Relaxed structures from a DFT study of atomic H adsorbed on Al-terminated RuAl(100) precovered with 7.4 CH3 per nm²

They can include metastable forms and reference structures, such as a clean host or a free molecule. Learned potentials proposed many of the starting structures, and made any amorphous part.

A slab (Al48C8H25Ru36), relaxed in rev-vdW-DF2 with the first 48 atoms held:
117
Lattice="10.7907 0 0 -4.1503 9.9606 0 0 0 25" pbc="T T F"
Al 0 0 6
Al 4.15 0.83 6
Al 8.3 1.66 6
Al 1.66 2.49 6
Al 5.81 3.32 6
Al -0.83 4.15 6
Al 3.32 4.98 6
Al 7.471 5.81 6
Al 0.83 6.64 6
Al 4.98 7.471 6
Al -1.66 8.3 6
Al 2.49 9.131 6
Ru 2.075 0.415 7.496
Ru 6.225 1.245 7.496
Ru -0.415 2.075 7.496
Ru 3.735 2.905 7.496
Ru 7.886 3.735 7.496
Ru 1.245 4.565 7.496
Ru 5.395 5.395 7.496
Ru -1.245 6.225 7.496
Ru 2.905 7.056 7.496
Ru 7.055 7.886 7.496
Ru 0.415 8.716 7.496
Ru 4.565 9.546 7.496
Al 0 0 8.993
Al 4.15 0.83 8.993
Al 8.3 1.66 8.993
Al 1.66 2.49 8.993
Al 5.81 3.32 8.993
Al -0.83 4.15 8.993
Al 3.32 4.98 8.993
Al 7.471 5.81 8.993
Al 0.83 6.64 8.993
Al 4.98 7.471 8.993
Al -1.66 8.3 8.993
Al 2.49 9.131 8.993
Ru 2.075 0.415 10.489
Ru 6.225 1.245 10.489
Ru -0.415 2.075 10.489
Ru 3.735 2.905 10.489
Ru 7.886 3.735 10.489
Ru 1.245 4.565 10.489
Ru 5.395 5.395 10.489
Ru -1.245 6.225 10.489
Ru 2.905 7.056 10.489
Ru 7.055 7.886 10.489
Ru 0.415 8.716 10.489
Ru 4.565 9.546 10.489
Al 10.761 0.013 11.998
Al 4.134 0.848 11.987
Al 8.285 1.62 11.98
Al 1.682 2.473 11.97
Al 5.827 3.311 11.98
Al -0.828 4.145 11.966
Al 3.3 4.983 11.979
Al 7.444 5.83 11.964
Al 0.848 6.665 11.971
Al 4.998 7.48 12.01
Al -1.646 8.283 11.976
Al 2.512 9.133 12.024
Ru 2.079 0.341 13.515
Ru -0.416 2.097 13.491
Ru 3.801 2.946 13.52
Ru 7.897 3.751 13.461
Ru 1.224 4.559 13.475
Ru 5.328 5.357 13.518
Ru -1.241 6.204 13.47
Ru 2.955 7.042 13.532
Ru 7.089 7.949 13.518
Ru 0.395 8.777 13.523
Ru 6.156 1.236 13.55
Ru 4.577 9.494 13.647
Al 8.264 1.7 14.715
Al 1.7 2.47 14.697
Al 7.442 5.827 14.696
Al 0.842 6.667 14.709
Al 0.05 0.085 15.08
Al 4.075 0.891 15.099
Al 5.88 3.34 15.089
Al -0.83 4.157 15.061
Al 3.235 4.959 15.088
Al 5.066 7.381 15.081
Al -1.628 8.216 15.082
Al 2.423 9.11 15.079
H 4.577 9.492 15.298
C -0.011 0.432 17.047
C 2.837 4.872 17.049
C -1.561 7.825 17.045
C 3.812 1.109 17.069
C 6.218 3.477 17.057
C -0.815 4.194 17.055
C 5.364 7.256 17.053
C 2.406 9.033 17.07
H 9.803 0.854 17.349
H 0.755 1.171 17.34
H 3.252 2.038 17.278
H 2.065 4.11 17.255
H 6.638 4.463 17.326
H -1.987 6.828 17.251
H 6.439 7.122 17.268
H 6.951 2.719 17.388
H -0.244 5.051 17.448
H 2.427 5.83 17.413
H -0.524 7.8 17.422
H 2.87 8.108 17.443
H 3.246 0.281 17.514
H -0.359 3.283 17.476
H 8.96 4.263 17.475
H 4.838 6.398 17.491
H 1.377 9.065 17.456
H 2.947 9.876 17.536
H 4.764 1.19 17.61
H 5.045 8.155 17.597
H 5.317 3.337 17.669
H 3.704 4.632 17.681
H -2.111 8.547 17.666
H 6.797 9.499 17.663

A slab (Al48C8H25Ru36), relaxed in rev-vdW-DF2 with the first 48 atoms held:
117
Lattice="10.7907 0 0 -4.1503 9.9606 0 0 0 25" pbc="T T F"
Al 0 0 6
Al 4.15 0.83 6
Al 8.3 1.66 6
Al 1.66 2.49 6
Al 5.81 3.32 6
Al -0.83 4.15 6
Al 3.32 4.98 6
Al 7.471 5.81 6
Al 0.83 6.64 6
Al 4.98 7.471 6
Al -1.66 8.3 6
Al 2.49 9.131 6
Ru 2.075 0.415 7.496
Ru 6.225 1.245 7.496
Ru -0.415 2.075 7.496
Ru 3.735 2.905 7.496
Ru 7.886 3.735 7.496
Ru 1.245 4.565 7.496
Ru 5.395 5.395 7.496
Ru -1.245 6.225 7.496
Ru 2.905 7.056 7.496
Ru 7.055 7.886 7.496
Ru 0.415 8.716 7.496
Ru 4.565 9.546 7.496
Al 0 0 8.993
Al 4.15 0.83 8.993
Al 8.3 1.66 8.993
Al 1.66 2.49 8.993
Al 5.81 3.32 8.993
Al -0.83 4.15 8.993
Al 3.32 4.98 8.993
Al 7.471 5.81 8.993
Al 0.83 6.64 8.993
Al 4.98 7.471 8.993
Al -1.66 8.3 8.993
Al 2.49 9.131 8.993
Ru 2.075 0.415 10.489
Ru 6.225 1.245 10.489
Ru -0.415 2.075 10.489
Ru 3.735 2.905 10.489
Ru 7.886 3.735 10.489
Ru 1.245 4.565 10.489
Ru 5.395 5.395 10.489
Ru -1.245 6.225 10.489
Ru 2.905 7.056 10.489
Ru 7.055 7.886 10.489
Ru 0.415 8.716 10.489
Ru 4.565 9.546 10.489
Al 4.156 0.823 11.971
Al 8.291 1.681 11.989
Al 1.633 2.506 11.968
Al 5.84 3.355 11.975
Al -0.808 4.138 12.007
Al 3.329 4.967 11.973
Al 7.468 5.815 12.021
Al 0.807 6.644 11.993
Al 4.963 7.485 11.993
Al -1.681 8.259 11.98
Al 2.51 9.115 11.97
Al -4.133 9.958 11.978
Ru 2.095 0.405 13.467
Ru 6.216 1.251 13.473
Ru -0.467 2.029 13.541
Ru 3.751 2.889 13.458
Ru 1.273 4.63 13.537
Ru 5.357 5.457 13.54
Ru 2.893 6.979 13.52
Ru 6.985 7.895 13.549
Ru 0.404 8.72 13.482
Ru 4.627 9.593 13.515
Ru 7.943 3.75 13.577
Ru -1.239 6.165 13.59
H -2.041 4.952 14.636
Al 1.678 2.479 14.685
Al 5.817 3.352 14.722
Al -1.688 8.281 14.732
Al 2.515 9.114 14.686
Al 4.16 0.829 15.043
Al 0.079 0.017 15.097
Al 8.227 1.64 15.094
Al 3.339 4.895 15.096
Al 0.827 6.711 15.097
Al 4.865 7.556 15.089
Al -0.562 3.98 15.167
Al 7.251 5.949 15.159
C 4.186 0.853 17.039
C 0.42 0.132 17.066
C 7.825 1.555 17.054
C -0.436 3.939 17.147
C 3.414 4.489 17.055
C 7.375 5.742 17.128
C 0.812 7.069 17.066
C 4.621 7.764 17.064
H 7.056 0.791 17.258
H 0.859 1.109 17.332
H 2.985 3.493 17.261
H 1.557 7.838 17.332
H 4.057 8.687 17.285
H 4.73 1.726 17.434
H 7.412 2.512 17.419
H 0.617 3.783 17.438
H 4.455 4.458 17.423
H 7.842 4.785 17.4
H -0.171 7.453 17.393
H -3.014 9.32 17.398
H 3.171 0.885 17.466
H 4.059 6.927 17.501
H 0.525 9.916 17.451
H -1.02 3.12 17.588
H -0.759 4.876 17.618
H 6.376 5.767 17.588
H 7.968 6.541 17.605
H 5.575 7.844 17.603
H 10.306 0.011 17.677
H 8.693 1.317 17.685
H 2.873 5.209 17.685
H 1.031 6.186 17.681

A slab (Al48C8H25Ru36), relaxed in rev-vdW-DF2 with the first 48 atoms held:
117
Lattice="10.7907 0 0 -4.1503 9.9606 0 0 0 25" pbc="T T F"
Al 0 0 6
Al 4.15 0.83 6
Al 8.3 1.66 6
Al 1.66 2.49 6
Al 5.81 3.32 6
Al -0.83 4.15 6
Al 3.32 4.98 6
Al 7.471 5.81 6
Al 0.83 6.64 6
Al 4.98 7.471 6
Al -1.66 8.3 6
Al 2.49 9.131 6
Ru 2.075 0.415 7.496
Ru 6.225 1.245 7.496
Ru -0.415 2.075 7.496
Ru 3.735 2.905 7.496
Ru 7.886 3.735 7.496
Ru 1.245 4.565 7.496
Ru 5.395 5.395 7.496
Ru -1.245 6.225 7.496
Ru 2.905 7.056 7.496
Ru 7.055 7.886 7.496
Ru 0.415 8.716 7.496
Ru 4.565 9.546 7.496
Al 0 0 8.993
Al 4.15 0.83 8.993
Al 8.3 1.66 8.993
Al 1.66 2.49 8.993
Al 5.81 3.32 8.993
Al -0.83 4.15 8.993
Al 3.32 4.98 8.993
Al 7.471 5.81 8.993
Al 0.83 6.64 8.993
Al 4.98 7.471 8.993
Al -1.66 8.3 8.993
Al 2.49 9.131 8.993
Ru 2.075 0.415 10.489
Ru 6.225 1.245 10.489
Ru -0.415 2.075 10.489
Ru 3.735 2.905 10.489
Ru 7.886 3.735 10.489
Ru 1.245 4.565 10.489
Ru 5.395 5.395 10.489
Ru -1.245 6.225 10.489
Ru 2.905 7.056 10.489
Ru 7.055 7.886 10.489
Ru 0.415 8.716 10.489
Ru 4.565 9.546 10.489
Al 4.174 0.832 12.011
Al 8.307 1.654 11.976
Al 1.681 2.495 11.999
Al 5.767 3.337 12
Al -0.851 4.166 11.97
Al 3.343 4.956 11.976
Al 7.497 5.791 11.993
Al 0.832 6.636 11.976
Al 4.981 7.468 11.981
Al -1.692 8.314 11.988
Al 2.467 9.152 11.968
Al -4.134 9.94 11.971
Ru 2.111 0.428 13.518
Ru 6.264 1.312 13.525
Ru -0.417 2.073 13.473
Ru 7.832 3.689 13.516
Ru 1.235 4.573 13.493
Ru 5.457 5.441 13.54
Ru -1.223 6.298 13.523
Ru 2.902 7.072 13.467
Ru 7.036 7.81 13.53
Ru 0.356 8.666 13.519
Ru 4.563 9.541 13.483
Ru 3.726 2.851 13.62
Al -0.868 4.171 14.708
Al 3.337 5.03 14.707
Al 2.463 9.149 14.71
Al -4.133 9.934 14.712
Al 4.235 0.74 15.055
Al 8.351 1.629 15.076
Al 1.572 2.502 15.056
Al 5.799 3.39 15.103
Al 7.565 5.761 15.085
Al 0.866 6.621 15.084
Al 4.945 7.498 15.086
Al -1.743 8.347 15.088
H 3.686 2.813 15.265
C 4.569 0.564 17.017
C 1.445 2.676 17.041
C 7.962 5.527 17.034
C -2.093 8.583 17.044
C 8.572 1.488 17.059
C 5.474 3.611 17.066
C 1.076 6.498 17.069
C 4.749 7.638 17.07
H 9.487 0.925 17.314
H 5.557 0.973 17.271
H 0.47 3.111 17.324
H 4.488 3.209 17.345
H 7.985 4.457 17.288
H 5.486 4.677 17.331
H -1.843 5.952 17.268
H 2.044 6.035 17.329
H 3.807 8.147 17.339
H -3.082 8.172 17.296
H 0.415 9.459 17.291
H -2.102 9.655 17.289
H 7.734 0.954 17.536
H 2.217 3.343 17.461
H 0.296 5.875 17.536
H 5.562 8.22 17.535
H 1.524 1.716 17.576
H 8.657 2.467 17.559
H 4.73 6.656 17.572
H 1.052 7.477 17.576
H 3.834 1.065 17.665
H 6.214 3.115 17.711
H 7.237 6.003 17.712
H -1.364 8.102 17.713

A slab (Al48C8H25Ru36), relaxed in rev-vdW-DF2 with the first 48 atoms held:
117
Lattice="10.7907 0 0 -4.1503 9.9606 0 0 0 25" pbc="T T F"
Al 0 0 6
Al 4.15 0.83 6
Al 8.3 1.66 6
Al 1.66 2.49 6
Al 5.81 3.32 6
Al -0.83 4.15 6
Al 3.32 4.98 6
Al 7.471 5.81 6
Al 0.83 6.64 6
Al 4.98 7.471 6
Al -1.66 8.3 6
Al 2.49 9.131 6
Ru 2.075 0.415 7.496
Ru 6.225 1.245 7.496
Ru -0.415 2.075 7.496
Ru 3.735 2.905 7.496
Ru 7.886 3.735 7.496
Ru 1.245 4.565 7.496
Ru 5.395 5.395 7.496
Ru -1.245 6.225 7.496
Ru 2.905 7.056 7.496
Ru 7.055 7.886 7.496
Ru 0.415 8.716 7.496
Ru 4.565 9.546 7.496
Al 0 0 8.993
Al 4.15 0.83 8.993
Al 8.3 1.66 8.993
Al 1.66 2.49 8.993
Al 5.81 3.32 8.993
Al -0.83 4.15 8.993
Al 3.32 4.98 8.993
Al 7.471 5.81 8.993
Al 0.83 6.64 8.993
Al 4.98 7.471 8.993
Al -1.66 8.3 8.993
Al 2.49 9.131 8.993
Ru 2.075 0.415 10.489
Ru 6.225 1.245 10.489
Ru -0.415 2.075 10.489
Ru 3.735 2.905 10.489
Ru 7.886 3.735 10.489
Ru 1.245 4.565 10.489
Ru 5.395 5.395 10.489
Ru -1.245 6.225 10.489
Ru 2.905 7.056 10.489
Ru 7.055 7.886 10.489
Ru 0.415 8.716 10.489
Ru 4.565 9.546 10.489
Al 10.762 0.012 11.967
Al 4.172 0.863 11.972
Al 8.319 1.647 11.99
Al 1.677 2.481 11.979
Al 5.816 3.32 12.007
Al -0.847 4.184 11.996
Al 3.293 4.995 11.985
Al 7.464 5.784 11.982
Al 0.839 6.622 11.974
Al 5.005 7.466 11.98
Al -1.657 8.277 11.98
Al 2.471 9.138 11.979
Ru 2.078 0.401 13.458
Ru 6.292 1.255 13.539
Ru -0.4 2.141 13.504
Ru 3.725 2.974 13.534
Ru 1.245 4.489 13.533
Ru 5.312 5.375 13.536
Ru 2.986 7.1 13.515
Ru 7.061 7.893 13.487
Ru 0.406 8.726 13.478
Ru 4.494 9.509 13.527
Ru 7.891 3.663 13.553
Ru -1.251 6.238 13.574
Al 10.752 0.028 14.694
Al 4.171 0.872 14.708
Al 7.392 5.763 14.711
Al 0.915 6.632 14.687
Al -1.665 8.366 15.045
Al 8.378 1.606 15.1
Al 1.69 2.406 15.075
Al 5.805 3.308 15.102
Al -0.831 4.15 15.089
Al 3.25 5.031 15.11
Al 5.055 7.486 15.096
Al 2.409 9.121 15.095
H -1.272 6.263 15.225
C 1.758 1.985 17.034
C -1.626 8.334 17.039
C 8.703 1.423 17.065
C 5.736 3.208 17.093
C -0.853 4.514 17.056
C 2.993 5.254 17.079
C 5.386 7.591 17.066
C 2.014 9.034 17.055
H 1.318 0.996 17.244
H 9.782 1.312 17.268
H -0.104 5.282 17.323
H 2.445 6.19 17.288
H 1.24 8.275 17.261
H 5.838 8.562 17.334
H 5.757 0.033 17.421
H 2.802 1.94 17.394
H -1.838 4.901 17.378
H 6.097 6.809 17.392
H -1.087 7.457 17.434
H 8.202 0.54 17.482
H 6.187 2.274 17.458
H 4.702 3.244 17.464
H 2.405 4.432 17.51
H -2.639 8.303 17.471
H -1.129 9.226 17.452
H 8.364 2.299 17.636
H 6.28 4.039 17.578
H 3.939 5.313 17.634
H 1.233 2.714 17.667
H -0.642 3.636 17.678
H 4.484 7.474 17.68
H 2.879 8.791 17.687

A slab (Al48C8H24Ru36), relaxed in rev-vdW-DF2 with the first 48 atoms held:
116
Lattice="10.7907 0 0 -4.1503 9.9606 0 0 0 25" pbc="T T F"
Al 0 0 6
Al 4.15 0.83 6
Al 8.3 1.66 6
Al 1.66 2.49 6
Al 5.81 3.32 6
Al -0.83 4.15 6
Al 3.32 4.98 6
Al 7.471 5.81 6
Al 0.83 6.64 6
Al 4.98 7.471 6
Al -1.66 8.3 6
Al 2.49 9.131 6
Ru 2.075 0.415 7.496
Ru 6.225 1.245 7.496
Ru -0.415 2.075 7.496
Ru 3.735 2.905 7.496
Ru 7.886 3.735 7.496
Ru 1.245 4.565 7.496
Ru 5.395 5.395 7.496
Ru -1.245 6.225 7.496
Ru 2.905 7.056 7.496
Ru 7.055 7.886 7.496
Ru 0.415 8.716 7.496
Ru 4.565 9.546 7.496
Al 0 0 8.993
Al 4.15 0.83 8.993
Al 8.3 1.66 8.993
Al 1.66 2.49 8.993
Al 5.81 3.32 8.993
Al -0.83 4.15 8.993
Al 3.32 4.98 8.993
Al 7.471 5.81 8.993
Al 0.83 6.64 8.993
Al 4.98 7.471 8.993
Al -1.66 8.3 8.993
Al 2.49 9.131 8.993
Ru 2.075 0.415 10.489
Ru 6.225 1.245 10.489
Ru -0.415 2.075 10.489
Ru 3.735 2.905 10.489
Ru 7.886 3.735 10.489
Ru 1.245 4.565 10.489
Ru 5.395 5.395 10.489
Ru -1.245 6.225 10.489
Ru 2.905 7.056 10.489
Ru 7.055 7.886 10.489
Ru 0.415 8.716 10.489
Ru 4.565 9.546 10.489
Al 10.778 0.015 11.988
Al 4.131 0.845 11.993
Al 8.28 1.63 11.98
Al 1.682 2.473 11.972
Al 5.829 3.314 11.988
Al -0.831 4.148 11.971
Al 3.304 4.986 11.984
Al 7.446 5.824 11.972
Al 0.85 6.67 11.975
Al 5.002 7.459 11.993
Al -1.648 8.287 11.984
Al 2.491 9.132 12.012
Ru 2.07 0.34 13.529
Ru 6.16 1.23 13.548
Ru -0.421 2.09 13.483
Ru 3.798 2.945 13.523
Ru 7.902 3.736 13.482
Ru 1.228 4.563 13.475
Ru 5.329 5.362 13.529
Ru -1.24 6.208 13.474
Ru 2.971 7.066 13.538
Ru 7.068 7.959 13.523
Ru 0.4 8.781 13.538
Ru 4.577 9.48 13.549
Al 8.278 1.627 14.724
Al 1.691 2.469 14.7
Al 7.438 5.831 14.7
Al 0.851 6.673 14.712
Al -0.017 0.074 15.09
Al 4.079 0.887 15.105
Al 5.885 3.333 15.089
Al -0.827 4.153 15.057
Al 3.238 4.969 15.087
Al 5.059 7.427 15.105
Al -1.639 8.22 15.087
Al 2.486 9.123 15.097
C 2.844 4.881 17.049
C -1.563 7.82 17.048
C -0.041 0.424 17.059
C 3.804 1.114 17.071
C 6.223 3.445 17.058
C -0.808 4.181 17.05
C 5.374 7.26 17.071
C 2.424 9.029 17.088
H 0.698 1.198 17.332
H 3.272 2.06 17.273
H 2.074 4.119 17.256
H 6.651 4.425 17.331
H -1.968 6.815 17.255
H 6.453 7.142 17.273
H 9.762 0.8 17.384
H 6.951 2.678 17.38
H -0.228 5.031 17.445
H 2.437 5.839 17.419
H -0.521 7.814 17.414
H 3.2 0.303 17.5
H -0.362 3.264 17.469
H 8.967 4.26 17.47
H 4.866 6.385 17.498
H 2.854 8.086 17.456
H 1.39 9.088 17.459
H 4.748 1.159 17.631
H 5.044 8.145 17.633
H 2.986 9.848 17.57
H 5.322 3.306 17.67
H 3.715 4.639 17.674
H -2.12 8.53 17.676
H 6.82 9.499 17.669
